Relaxed structures from a DFT study of an O vacancy in amorphous In-Zn oxide (In:Zn = 1:5)

They can include metastable forms and reference structures, such as a clean host or a free molecule. Learned potentials proposed many of the starting structures, and made any amorphous part.

A periodic cell (In12O77Zn60, charge +2), relaxed in r2SCAN:
149
Lattice="12.2209 0 0 0 12.2209 0 0 0 12.2209" pbc="T T T"
O 3.112 0.553 0.001
O 5.182 6.951 0.018
Zn 7.666 1.171 0.078
O 3.644 10.073 0.081
Zn 3.468 5.976 0.325
Zn 10.438 6.143 0.429
In 4.987 11.773 0.359
O 5.619 1.77 0.455
O 2.895 4.084 0.623
Zn 6.478 5.575 0.578
O 0.172 5.865 0.63
O 0.401 10.074 0.632
O 11.859 0.684 0.658
Zn 3.57 2.272 0.714
Zn 10.323 1.91 0.752
Zn 1.966 11.296 0.761
In 10.739 11.159 0.916
O 10.367 8.024 1.017
Zn 0.241 3.857 1.058
O 8.441 5.77 1.1
O 7.067 9.143 1.078
O 9.127 0.272 1.166
Zn 1.08 8.411 1.302
In 4.883 8.627 1.344
O 2.864 7.609 1.377
Zn 8.382 7.769 1.476
O 7.952 2.862 1.972
O 10.74 3.303 2.034
O 5.4 4.794 1.967
O 5.146 10.71 2.179
In 5.922 2.858 2.374
Zn 2.914 4.318 2.606
Zn 9.107 4.516 2.593
Zn 8.454 1.171 2.729
O 3.782 2.486 2.68
Zn 0.144 5.896 2.741
O 2.119 11.706 2.679
Zn 7.025 10.152 2.831
O 0.976 4.15 2.931
O 10.868 10.565 2.989
O 5.534 7.647 3.111
O 0.532 7.804 3.092
In 10.658 8.275 3.348
O 8.592 8.58 3.299
Zn 2.566 7.583 3.422
Zn 5.075 5.862 3.541
O 10.546 6.05 3.455
Zn 3.693 10.8 3.457
Zn 0.367 11.389 3.482
O 7.597 11.838 3.552
Zn 11.231 2.414 3.777
In 2.604 1.303 3.896
O 3.088 5.802 3.852
Zn 9.494 11.457 4.033
O 0.505 1.152 4.119
Zn 7.066 7.889 4.271
O 2.998 9.211 4.32
O 9.651 1.304 4.358
O 6.256 2.18 4.366
O 8.528 4.45 4.567
Zn 6.141 0.21 4.721
O 4.116 0.048 4.769
O 6.337 9.696 4.824
Zn 8.149 2.583 4.87
Zn 1.1 4.071 4.921
O 5.257 4.888 5.226
Zn 10.332 5.127 5.171
O 2.659 2.918 5.374
Zn 4.719 3.039 5.351
O 0.421 10.856 5.408
O 11.464 3.538 5.455
Zn 4.632 9.046 5.462
O 10.837 8.281 5.58
Zn 7.095 5.112 5.75
Zn 3.363 5.685 5.849
Zn 0.652 0.546 5.947
Zn 1.943 9.859 5.906
O 9.4 10.993 5.915
O 1.136 5.729 5.986
O 7.427 7.053 5.985
Zn 0.2 7.322 6.004
O 4.117 7.391 6.439
Zn 11.128 10.076 6.392
In 7.434 10.22 6.532
Zn 9.248 7.53 6.574
O 6.448 12.057 6.674
O 8.337 2.298 6.8
In 9.431 0.596 6.882
O 3.599 10.149 6.896
In 4.255 12.146 6.99
O 4.721 2.073 7.094
O 10.015 5.771 7.112
Zn 5.869 7.158 7.227
O 2.148 0.632 7.282
O 11.46 0.891 7.255
Zn 11.561 2.849 7.286
O 1.242 8.408 7.297
Zn 8.995 4.096 7.573
O 7.08 4.418 7.644
O 3.08 4.812 7.641
Zn 6.513 2.484 7.671
In 2.772 2.688 7.689
O 6.15 9.07 7.736
Zn 3.146 8.369 7.821
O 8.892 9.146 7.769
Zn 1.09 5.195 7.862
O 11.688 10.499 8.288
O 0.868 3.275 8.399
Zn 0.571 12.131 8.457
O 10.203 3.141 8.791
Zn 0.281 8.74 8.943
O 8.768 12.139 8.887
O 5.45 6.457 9.029
Zn 7.577 8.33 9.002
Zn 3.753 5.696 9.145
Zn 5.106 10.003 9.101
O 4.752 11.903 9.182
In 10.214 6.342 9.289
In 9.858 10.317 9.304
Zn 6.904 5.215 9.41
O 0.013 5.745 9.363
Zn 6.704 0.054 9.505
O 6.913 1.986 9.529
O 8.216 6.623 9.467
Zn 8.942 1.867 9.63
O 3.753 8.651 9.62
O 10.718 8.331 9.752
O 3.701 2.599 10.034
Zn 11.593 3.851 10.048
O 1.437 0.078 10.106
Zn 3.287 0.62 10.141
O 6.59 9.267 10.38
Zn 5.358 7.729 10.517
O 2.685 5.669 10.7
Zn 5.588 2.777 10.771
O 0.921 8.316 10.801
Zn 2.35 3.724 10.921
O 10.182 5.06 11.043
Zn 0.877 6.351 11.043
Zn 2.596 9.119 11.067
O 6.672 4.393 11.175
Zn 0.657 1.158 11.393
O 9.73 10.304 11.429
O 9.062 2.302 11.51
O 0.535 3.109 11.45
O 6.785 11.824 11.486
Zn 8.569 4.184 11.637
Zn 11.234 8.771 11.622
Zn 7.738 10.095 11.749

A periodic cell (In12O77Zn60, charge +2), relaxed in HSE06:
149
Lattice="12.2209 0 0 0 12.2209 0 0 0 12.2209" pbc="T T T"
O 3.131 0.541 0.012
O 5.176 6.957 0.02
Zn 7.66 1.17 0.087
O 3.654 10.063 0.087
Zn 3.456 5.984 0.321
Zn 10.437 6.145 0.432
In 4.981 11.763 0.375
O 5.631 1.763 0.483
O 11.84 0.678 0.632
O 2.899 4.084 0.632
Zn 6.464 5.57 0.577
O 0.169 5.873 0.622
O 0.396 10.08 0.632
Zn 3.595 2.272 0.716
Zn 10.311 1.905 0.752
Zn 1.977 11.288 0.77
In 10.739 11.162 0.916
O 10.373 8.024 1.014
Zn 0.242 3.87 1.051
O 8.441 5.76 1.098
O 7.07 9.135 1.08
O 9.122 0.259 1.153
Zn 1.06 8.407 1.306
In 4.891 8.619 1.348
O 2.86 7.622 1.374
Zn 8.396 7.772 1.484
O 7.944 2.849 1.982
O 10.741 3.307 2.017
O 5.412 4.778 1.974
O 5.142 10.696 2.176
In 5.926 2.855 2.386
Zn 2.905 4.303 2.613
Zn 9.094 4.499 2.596
Zn 8.451 1.15 2.717
O 3.787 2.477 2.687
Zn 0.133 5.904 2.734
O 2.122 11.704 2.683
Zn 7.02 10.142 2.837
O 0.967 4.159 2.929
O 10.863 10.572 2.982
O 5.55 7.641 3.1
O 0.523 7.812 3.097
O 8.602 8.571 3.303
Zn 2.566 7.588 3.411
In 10.657 8.272 3.359
Zn 5.065 5.862 3.53
O 10.546 6.061 3.462
Zn 3.694 10.802 3.458
Zn 0.367 11.385 3.483
O 7.597 11.825 3.554
Zn 11.241 2.412 3.765
O 3.086 5.805 3.845
In 2.611 1.296 3.89
Zn 9.497 11.466 4.049
O 0.525 1.152 4.111
O 9.656 1.306 4.313
Zn 7.074 7.887 4.277
O 3.006 9.211 4.322
O 6.27 2.178 4.364
O 8.53 4.441 4.573
Zn 6.145 0.213 4.723
O 4.112 0.053 4.769
O 6.345 9.683 4.837
Zn 8.177 2.569 4.875
Zn 1.092 4.08 4.915
O 5.258 4.888 5.221
Zn 10.332 5.12 5.168
Zn 4.733 3.037 5.343
O 2.66 2.919 5.354
O 11.464 3.531 5.45
O 0.414 10.849 5.408
Zn 4.63 9.051 5.474
O 10.83 8.281 5.585
Zn 7.094 5.107 5.752
Zn 3.371 5.691 5.845
Zn 0.631 0.536 5.935
Zn 1.948 9.865 5.899
O 9.391 11.013 5.931
O 1.129 5.735 5.984
O 7.423 7.045 5.99
Zn 0.204 7.335 6.016
O 4.114 7.395 6.446
Zn 11.119 10.076 6.396
In 7.428 10.224 6.533
Zn 9.239 7.526 6.59
O 6.437 12.047 6.673
O 8.351 2.272 6.803
In 9.429 0.578 6.936
O 3.6 10.164 6.895
In 4.255 12.15 6.988
O 4.712 2.072 7.093
O 10.021 5.768 7.114
Zn 5.863 7.165 7.232
O 2.147 0.631 7.256
O 11.453 0.885 7.25
Zn 11.554 2.839 7.284
O 1.237 8.424 7.302
In 2.749 2.687 7.609
Zn 8.999 4.092 7.574
O 7.087 4.397 7.641
O 3.081 4.799 7.635
Zn 6.515 2.473 7.675
O 6.155 9.075 7.732
Zn 3.142 8.384 7.813
O 8.89 9.171 7.772
Zn 1.092 5.182 7.855
O 11.679 10.51 8.299
O 0.879 3.264 8.361
Zn 0.581 12.139 8.453
O 10.202 3.133 8.792
O 8.78 12.134 8.912
O 5.448 6.452 9.033
Zn 7.58 8.345 9.002
Zn 0.281 8.76 8.953
Zn 3.77 5.651 9.147
Zn 5.097 9.998 9.096
O 4.747 11.9 9.174
In 10.22 6.352 9.285
In 9.863 10.316 9.31
Zn 6.915 5.228 9.398
O 0.006 5.739 9.353
O 8.229 6.628 9.404
Zn 6.685 0.06 9.532
O 6.913 1.981 9.533
Zn 8.936 1.871 9.646
O 3.751 8.649 9.615
O 10.717 8.332 9.748
Zn 11.576 3.866 10.049
O 1.444 0.11 10.097
Zn 3.296 0.644 10.148
O 3.728 2.607 10.1
O 6.591 9.265 10.377
Zn 5.353 7.73 10.514
O 2.686 5.671 10.696
Zn 5.606 2.788 10.789
O 0.919 8.323 10.809
Zn 2.353 3.729 10.933
O 10.172 5.085 11.029
Zn 0.877 6.356 11.025
Zn 2.608 9.107 11.07
O 6.685 4.408 11.165
Zn 0.639 1.172 11.38
O 0.529 3.121 11.437
O 9.733 10.307 11.426
O 9.049 2.313 11.519
O 6.763 11.821 11.502
Zn 11.229 8.786 11.62
Zn 8.574 4.197 11.661
Zn 7.727 10.096 11.754

A periodic cell (In12O77Zn60), relaxed in r2SCAN:
149
Lattice="12.2209 0 0 0 12.2209 0 0 0 12.2209" pbc="T T T"
Zn 7.596 1.109 0.038
In 4.595 11.241 0.142
O 2.55 10.282 0.324
O 5.852 2.117 0.437
Zn 3.69 5.776 0.373
Zn 10.392 5.991 0.399
O 0.129 5.611 0.511
O 2.937 3.976 0.635
Zn 6.711 5.441 0.554
Zn 3.864 2.269 0.731
In 10.689 11.036 0.742
O 12.095 0.484 0.774
Zn 10.32 1.857 0.782
Zn 1.704 11.968 0.87
Zn 0.34 3.687 1.034
O 10.386 7.86 1.023
Zn 1.691 8.594 0.994
O 9.165 0.24 1.128
O 8.509 5.818 1.273
In 5.19 8.303 1.345
O 7.197 9.157 1.275
O 3.237 7.45 1.43
Zn 8.501 7.797 1.623
O 10.858 3.208 2.022
O 5.477 4.813 1.958
O 4.898 10.397 2.064
O 8.133 2.831 2.373
In 6.066 2.892 2.42
Zn 0.301 5.93 2.48
Zn 3.026 4.285 2.644
Zn 9.211 4.54 2.641
O 3.896 2.477 2.718
O 0.76 7.888 2.664
Zn 8.688 0.991 2.844
O 2.069 11.848 2.775
O 1.089 4.173 2.903
Zn 6.671 10.201 2.92
O 10.946 10.514 2.904
O 5.858 7.571 3.205
In 10.932 8.243 3.216
Zn 2.619 7.534 3.367
Zn 3.54 10.765 3.409
O 10.808 6.066 3.461
O 8.85 8.686 3.472
Zn 0.246 11.56 3.513
O 7.543 11.785 3.51
Zn 5.221 5.835 3.586
Zn 11.27 2.47 3.844
Zn 9.197 10.666 3.846
O 3.224 5.798 3.889
In 2.657 1.356 3.953
O 0.536 1.239 4.219
O 3.016 9.146 4.34
O 6.263 2.204 4.413
Zn 7.296 7.972 4.416
O 9.661 1.47 4.458
O 8.573 4.708 4.627
Zn 6.157 0.263 4.749
O 4.123 12.215 4.746
Zn 8.149 2.809 4.752
Zn 1.169 4.136 4.887
O 6.411 9.694 4.984
Zn 10.411 5.229 5.199
O 5.354 4.91 5.293
O 2.72 2.963 5.396
Zn 4.78 3.074 5.399
Zn 4.654 9.075 5.44
O 0.461 10.884 5.378
O 11.537 3.645 5.466
O 10.951 8.28 5.495
O 9.35 10.995 5.755
Zn 7.144 5.253 5.912
Zn 3.518 5.746 5.89
Zn 1.954 9.869 5.897
Zn 0.73 0.53 6.028
O 1.265 5.763 5.99
Zn 0.238 7.278 5.956
O 7.465 7.186 6.177
Zn 11.069 10.131 6.253
In 9.42 0.713 6.52
O 4.269 7.458 6.531
Zn 9.346 7.606 6.642
O 8.312 2.437 6.714
O 6.39 12.078 6.653
In 7.48 10.327 6.773
O 3.631 10.156 6.884
In 4.25 12.171 7.005
O 4.769 2.105 7.123
O 11.42 0.933 7.152
O 10.081 5.828 7.168
O 1.287 8.374 7.234
Zn 11.579 2.874 7.264
O 2.165 0.677 7.383
Zn 5.986 7.461 7.458
Zn 9.008 4.101 7.643
O 3.145 4.835 7.64
Zn 6.585 2.54 7.729
In 2.818 2.718 7.713
O 9.02 9.2 7.734
O 7.109 4.525 7.763
Zn 3.158 8.385 7.814
Zn 1.147 5.239 7.867
O 11.69 10.466 8.098
O 6.306 9.273 8.301
O 0.891 3.323 8.375
O 8.6 12.147 8.537
Zn 0.335 12.177 8.59
Zn 0.144 8.723 8.68
O 10.257 3.158 8.79
O 5.337 6.657 9.147
Zn 3.793 5.582 9.197
O 4.718 11.961 9.181
In 10.281 6.397 9.317
Zn 7.89 8.574 9.312
Zn 4.854 10.059 9.328
In 9.961 10.639 9.293
Zn 6.872 5.473 9.444
O 0.112 5.807 9.402
Zn 6.71 0.126 9.474
O 8.278 6.756 9.525
Zn 9.484 1.481 9.608
O 6.919 2.023 9.559
O 3.291 8.858 9.664
O 10.909 8.36 9.798
O 10.994 0.242 10
O 3.658 2.645 9.964
Zn 11.696 3.87 10.017
Zn 3.233 0.694 10.12
O 1.556 11.871 10.142
Zn 4.739 7.779 10.623
O 8.642 9.779 10.613
Zn 5.62 2.803 10.74
Zn 1.967 9.945 10.698
O 2.737 5.641 10.767
O 10.169 4.995 10.949
Zn 2.305 3.667 10.977
Zn 0.203 0.926 11.109
Zn 8.609 3.915 11.095
O 6.773 4.424 11.078
Zn 0.958 6.454 11.107
O 0.525 2.888 11.38
O 0.876 8.39 11.433
O 5.322 9.504 11.383
O 9.113 2.128 11.472
O 6.527 11.89 11.517
Zn 11.15 8.842 11.708
Zn 7.277 10.107 11.822
O 5.365 6.744 12.14
O 3.288 0.638 12.173

A periodic cell (In12O77Zn60), relaxed in HSE06:
149
Lattice="12.2209 0 0 0 12.2209 0 0 0 12.2209" pbc="T T T"
Zn 7.597 1.115 0.063
In 4.604 11.227 0.142
O 2.562 10.283 0.327
O 5.85 2.129 0.443
Zn 3.68 5.792 0.357
Zn 10.387 5.998 0.402
O 0.122 5.617 0.511
O 2.964 3.982 0.633
Zn 6.701 5.437 0.553
Zn 3.869 2.263 0.737
O 12.108 0.48 0.774
Zn 10.314 1.845 0.791
In 10.706 11.038 0.755
Zn 1.723 11.968 0.878
Zn 0.314 3.7 1.04
O 10.384 7.861 1.03
Zn 1.689 8.595 0.982
O 9.181 0.231 1.14
O 8.509 5.802 1.276
In 5.196 8.298 1.345
O 7.194 9.141 1.264
O 3.244 7.464 1.423
Zn 8.509 7.791 1.633
O 10.838 3.204 2.032
O 5.498 4.8 1.972
O 4.902 10.387 2.054
O 8.105 2.785 2.337
In 6.053 2.885 2.424
Zn 0.297 5.946 2.479
Zn 3.015 4.277 2.642
Zn 9.158 4.487 2.62
O 3.889 2.469 2.722
O 0.764 7.905 2.661
O 2.072 11.853 2.783
Zn 8.671 0.969 2.852
O 1.082 4.181 2.896
Zn 6.672 10.181 2.912
O 10.952 10.512 2.916
O 5.869 7.569 3.191
In 10.938 8.252 3.217
Zn 2.624 7.547 3.356
Zn 3.546 10.77 3.4
O 10.843 6.11 3.496
O 8.851 8.683 3.474
Zn 0.256 11.554 3.533
O 7.537 11.76 3.513
Zn 5.21 5.84 3.577
Zn 11.267 2.455 3.856
O 3.22 5.804 3.881
Zn 9.2 10.651 3.863
In 2.661 1.353 3.959
O 0.552 1.239 4.226
O 3.023 9.156 4.341
O 6.262 2.197 4.404
Zn 7.294 7.971 4.42
O 9.652 1.46 4.459
O 8.572 4.681 4.607
Zn 6.153 0.255 4.748
O 4.117 12.219 4.747
Zn 8.145 2.789 4.764
Zn 1.163 4.14 4.883
O 6.411 9.683 4.995
Zn 10.407 5.216 5.182
O 5.353 4.91 5.284
O 2.721 2.962 5.385
Zn 4.781 3.075 5.396
O 0.46 10.889 5.397
O 11.534 3.637 5.468
O 10.949 8.292 5.5
Zn 4.647 9.084 5.458
O 9.344 11.009 5.765
Zn 7.142 5.249 5.904
Zn 3.521 5.752 5.888
Zn 1.957 9.871 5.895
Zn 0.732 0.531 6.037
O 1.254 5.764 5.988
Zn 0.237 7.288 5.956
O 7.462 7.174 6.173
Zn 11.06 10.133 6.265
In 9.426 0.713 6.523
O 4.263 7.465 6.542
Zn 9.34 7.607 6.645
O 6.379 12.061 6.648
O 8.32 2.424 6.718
In 7.474 10.327 6.768
O 3.629 10.173 6.889
In 4.253 12.179 7.005
O 4.77 2.107 7.12
O 11.416 0.93 7.152
O 10.082 5.829 7.161
O 1.274 8.384 7.238
Zn 11.584 2.868 7.27
O 2.184 0.687 7.374
Zn 5.981 7.463 7.461
Zn 9.012 4.101 7.634
O 3.145 4.827 7.636
Zn 6.589 2.54 7.735
In 2.823 2.719 7.696
O 9.019 9.22 7.717
O 7.115 4.518 7.755
Zn 3.142 8.403 7.812
Zn 1.147 5.222 7.859
O 11.668 10.468 8.12
O 6.315 9.269 8.294
O 0.906 3.311 8.362
O 8.604 12.166 8.538
Zn 0.322 12.173 8.604
Zn 0.113 8.721 8.676
O 10.26 3.168 8.789
O 5.33 6.646 9.15
Zn 3.797 5.56 9.198
O 4.722 11.963 9.177
In 10.28 6.38 9.309
Zn 7.919 8.581 9.298
Zn 4.861 10.063 9.312
In 9.947 10.673 9.295
Zn 6.878 5.48 9.433
O 0.106 5.795 9.393
Zn 6.705 0.137 9.499
O 8.286 6.756 9.473
Zn 9.489 1.493 9.612
O 6.914 2.027 9.563
O 3.301 8.869 9.66
O 10.896 8.323 9.799
O 10.995 0.253 10
O 3.658 2.655 9.971
Zn 11.694 3.877 10.019
Zn 3.243 0.702 10.121
O 1.56 11.886 10.145
Zn 4.75 7.785 10.618
O 8.642 9.799 10.595
Zn 5.629 2.812 10.749
Zn 1.985 9.953 10.707
O 2.73 5.645 10.761
O 10.16 5.01 10.945
Zn 2.305 3.67 10.989
Zn 0.207 0.927 11.116
Zn 8.615 3.913 11.109
O 6.785 4.436 11.07
Zn 0.947 6.459 11.094
O 0.518 2.898 11.385
O 0.875 8.396 11.419
O 5.328 9.513 11.37
O 9.111 2.127 11.478
O 6.529 11.893 11.541
Zn 11.142 8.843 11.7
Zn 7.282 10.106 11.82
O 5.363 6.752 12.145
O 3.312 0.624 12.176

A periodic cell (In12O77Zn60), relaxed in r2SCAN:
149
Lattice="12.2209 0 0 0 12.2209 0 0 0 12.2209" pbc="T T T"
O 3.01 0.455 0.027
O 5.234 6.775 0.03
Zn 7.48 1.348 0.065
O 5.426 1.828 0.261
Zn 3.45 5.935 0.272
In 4.864 11.727 0.313
Zn 10.39 6.135 0.386
Zn 6.593 5.423 0.539
Zn 3.466 2.246 0.604
O 2.778 4.071 0.611
O 0.131 5.786 0.58
O 11.904 0.769 0.742
O 0.217 10.207 0.672
Zn 1.386 11.858 0.8
Zn 10.239 1.971 0.863
Zn 0.277 3.812 0.963
O 10.358 7.947 1.131
In 10.527 11.342 1.136
O 8.448 5.845 1.209
Zn 1.167 8.649 1.247
O 2.909 7.703 1.265
In 4.963 8.541 1.262
O 7.076 9.164 1.273
Zn 8.409 7.822 1.639
O 7.82 2.169 1.828
O 10.705 3.439 1.99
O 5.558 4.654 1.97
O 4.911 10.668 2.157
In 5.871 2.666 2.311
Zn 8.815 0.656 2.538
O 3.733 2.404 2.593
Zn 2.91 4.239 2.607
Zn 0.267 5.864 2.629
Zn 9.309 4.79 2.655
O 1.951 11.745 2.709
O 0.953 4.045 2.942
O 0.669 7.767 2.939
Zn 6.631 10.196 2.95
O 5.567 7.645 3.129
O 10.893 10.393 3.118
Zn 2.647 7.588 3.359
In 10.84 8.194 3.351
Zn 5.159 5.807 3.461
O 10.715 6.025 3.518
O 8.723 8.571 3.524
Zn 3.488 10.796 3.451
O 7.606 11.751 3.537
Zn 0.247 11.414 3.649
Zn 11.394 2.554 3.697
O 3.146 5.786 3.745
In 2.588 1.313 3.93
Zn 9.101 10.501 3.977
O 9.699 1.527 4.103
O 0.497 1.16 4.27
O 6.229 2.175 4.339
Zn 7.041 7.964 4.373
O 2.974 9.181 4.37
O 8.544 4.528 4.484
Zn 8.116 2.651 4.623
Zn 6.129 0.209 4.706
O 4.086 0.017 4.753
Zn 1.163 4.094 4.963
O 6.394 9.769 4.974
O 5.274 4.904 5.194
Zn 10.37 5.125 5.234
O 2.729 2.959 5.355
Zn 4.783 3.054 5.419
O 11.522 3.565 5.481
Zn 4.649 9.158 5.511
O 0.405 10.845 5.538
O 10.914 8.229 5.571
Zn 7.099 5.084 5.784
Zn 3.458 5.728 5.815
O 9.395 10.978 5.845
In 9.8 0.753 6.043
O 1.244 5.773 5.964
O 7.411 7.007 6.005
Zn 1.908 9.808 5.977
Zn 0.899 0.473 6.106
Zn 0.249 7.322 6.102
O 4.181 7.443 6.42
Zn 9.242 7.503 6.528
Zn 11.039 9.999 6.487
O 8.488 2.216 6.589
O 6.38 12.208 6.642
O 3.571 10.17 6.923
In 7.536 10.463 6.912
O 11.528 0.947 7.124
O 4.809 2.118 7.145
O 10.023 5.744 7.107
In 4.266 12.159 7.058
Zn 11.629 2.884 7.334
Zn 5.922 7.294 7.272
O 2.309 0.739 7.371
O 1.255 8.372 7.426
Zn 9.035 3.985 7.532
Zn 6.733 2.101 7.564
O 7.13 4.218 7.568
O 3.143 4.891 7.649
O 9.034 9.029 7.72
In 2.886 2.759 7.767
Zn 3.182 8.378 7.818
Zn 1.171 5.272 7.869
O 6.179 9.163 7.871
O 11.633 10.404 8.3
O 0.935 3.37 8.414
Zn 0.096 12.203 8.67
O 10.233 3.166 8.793
O 8.21 11.476 8.77
O 5.514 6.397 8.985
Zn 7.735 8.42 9.043
Zn 0.273 8.791 9.086
Zn 6.948 5.141 9.241
Zn 3.733 5.866 9.159
O 0.023 5.868 9.324
In 10.219 6.47 9.252
O 4.709 11.839 9.318
O 8.21 6.6 9.398
Zn 5.113 9.92 9.379
O 7.086 1.857 9.521
In 9.909 10.547 9.525
Zn 9.227 1.592 9.642
O 3.793 8.41 9.616
Zn 6.665 12.167 9.689
O 10.695 0.359 9.932
O 3.657 2.56 9.986
Zn 11.606 3.961 9.984
O 10.71 8.406 9.96
O 1.298 0.1 10.119
Zn 3.113 0.559 10.123
Zn 5.516 7.578 10.538
O 6.698 9.123 10.508
Zn 5.593 2.718 10.574
O 2.638 5.621 10.678
Zn 2.257 3.668 10.841
O 0.994 8.369 10.945
O 10.166 5.113 10.975
Zn 12.173 1.126 11.053
O 6.73 4.326 11.057
Zn 0.865 6.404 11.061
Zn 2.731 9.023 11.126
Zn 8.625 4.063 11.257
O 0.442 3.067 11.358
O 9.083 2.22 11.556
O 9.642 10.32 11.669
O 6.808 11.832 11.71
Zn 11.166 8.912 11.812
O 4.224 9.837 11.891
Zn 7.703 10.066 11.88

A periodic cell (In12O77Zn60), relaxed in HSE06:
149
Lattice="12.2209 0 0 0 12.2209 0 0 0 12.2209" pbc="T T T"
O 3.028 0.442 0.025
O 5.225 6.781 0.026
Zn 7.482 1.341 0.083
O 5.436 1.837 0.269
Zn 3.442 5.939 0.268
In 4.86 11.702 0.314
Zn 10.391 6.143 0.385
Zn 6.575 5.426 0.54
Zn 3.488 2.235 0.612
O 2.79 4.062 0.607
O 0.128 5.792 0.574
O 11.916 0.762 0.728
O 0.212 10.203 0.672
Zn 1.391 11.857 0.813
Zn 10.247 1.958 0.869
Zn 0.274 3.822 0.96
O 10.357 7.949 1.132
In 10.536 11.348 1.137
O 8.449 5.83 1.201
O 2.904 7.702 1.271
In 4.962 8.53 1.268
Zn 1.149 8.635 1.25
O 7.072 9.15 1.262
Zn 8.413 7.818 1.641
O 7.811 2.155 1.846
O 10.709 3.43 1.992
O 5.568 4.642 1.978
O 4.915 10.667 2.155
In 5.873 2.664 2.315
Zn 8.807 0.645 2.558
O 3.739 2.395 2.598
Zn 2.904 4.225 2.608
Zn 0.249 5.868 2.624
Zn 9.305 4.784 2.659
O 1.952 11.747 2.716
O 0.953 4.057 2.938
O 0.657 7.767 2.945
Zn 6.631 10.183 2.942
O 5.584 7.634 3.112
O 10.896 10.389 3.118
Zn 2.64 7.588 3.355
In 10.836 8.196 3.354
Zn 3.492 10.798 3.445
Zn 5.15 5.803 3.457
O 10.704 6.033 3.514
O 8.726 8.568 3.521
O 7.607 11.727 3.543
Zn 11.396 2.543 3.706
O 3.146 5.784 3.741
Zn 0.251 11.409 3.665
In 2.598 1.31 3.93
Zn 9.109 10.493 3.99
O 9.704 1.515 4.119
O 0.521 1.163 4.272
O 6.231 2.166 4.332
Zn 7.044 7.962 4.378
O 2.977 9.184 4.368
O 8.546 4.513 4.488
Zn 8.119 2.64 4.628
Zn 6.133 0.202 4.709
O 4.081 0.021 4.75
Zn 1.165 4.095 4.96
O 6.392 9.755 4.968
O 5.275 4.897 5.191
Zn 10.374 5.117 5.227
O 2.734 2.957 5.34
Zn 4.784 3.047 5.411
O 11.526 3.56 5.482
Zn 4.645 9.162 5.521
O 10.916 8.227 5.562
O 0.403 10.848 5.551
Zn 7.097 5.077 5.784
Zn 3.464 5.727 5.814
O 9.39 10.995 5.854
O 1.235 5.772 5.967
O 7.402 6.994 6.001
Zn 1.915 9.818 5.973
Zn 0.894 0.476 6.11
In 9.797 0.756 6.05
Zn 0.255 7.333 6.111
O 4.174 7.442 6.426
Zn 9.233 7.493 6.527
Zn 11.024 9.993 6.495
O 8.49 2.208 6.595
O 6.372 12.184 6.639
O 3.575 10.185 6.921
In 7.537 10.459 6.91
O 11.52 0.947 7.119
O 4.815 2.118 7.143
O 10.031 5.747 7.101
In 4.273 12.166 7.051
O 2.33 0.75 7.347
Zn 11.637 2.878 7.339
Zn 5.915 7.29 7.274
O 1.249 8.389 7.43
Zn 9.042 3.993 7.527
Zn 6.734 2.127 7.581
O 7.141 4.221 7.576
O 3.145 4.875 7.645
O 9.035 9.03 7.692
In 2.895 2.754 7.756
Zn 3.175 8.391 7.81
O 6.188 9.157 7.85
Zn 1.171 5.254 7.863
O 11.61 10.408 8.315
O 0.952 3.36 8.399
Zn 0.074 12.202 8.676
O 10.239 3.176 8.789
O 8.189 11.428 8.785
O 5.51 6.403 8.997
Zn 7.746 8.438 9.034
Zn 0.262 8.804 9.094
Zn 6.955 5.164 9.244
Zn 3.754 5.814 9.162
O 0.014 5.867 9.314
In 10.221 6.481 9.25
Zn 5.118 9.924 9.333
O 4.712 11.84 9.31
O 8.223 6.614 9.357
O 7.093 1.854 9.53
In 9.905 10.573 9.539
O 3.798 8.437 9.602
Zn 9.235 1.628 9.664
Zn 6.666 12.171 9.697
O 10.684 0.371 9.933
O 3.66 2.57 9.987
Zn 11.595 3.979 9.988
O 10.699 8.407 9.96
O 1.301 0.121 10.099
Zn 3.119 0.568 10.118
Zn 5.5 7.603 10.537
O 6.695 9.132 10.491
Zn 5.602 2.721 10.592
O 2.637 5.623 10.674
Zn 2.254 3.671 10.843
O 0.994 8.373 10.947
Zn 12.186 1.132 11.049
O 10.154 5.137 10.965
Zn 0.864 6.412 11.044
O 6.739 4.338 11.054
Zn 2.739 9.019 11.11
Zn 8.628 4.079 11.301
O 0.432 3.081 11.351
O 9.078 2.234 11.576
O 9.638 10.333 11.668
O 6.79 11.833 11.722
Zn 11.148 8.926 11.811
O 4.215 9.819 11.924
Zn 7.69 10.067 11.874
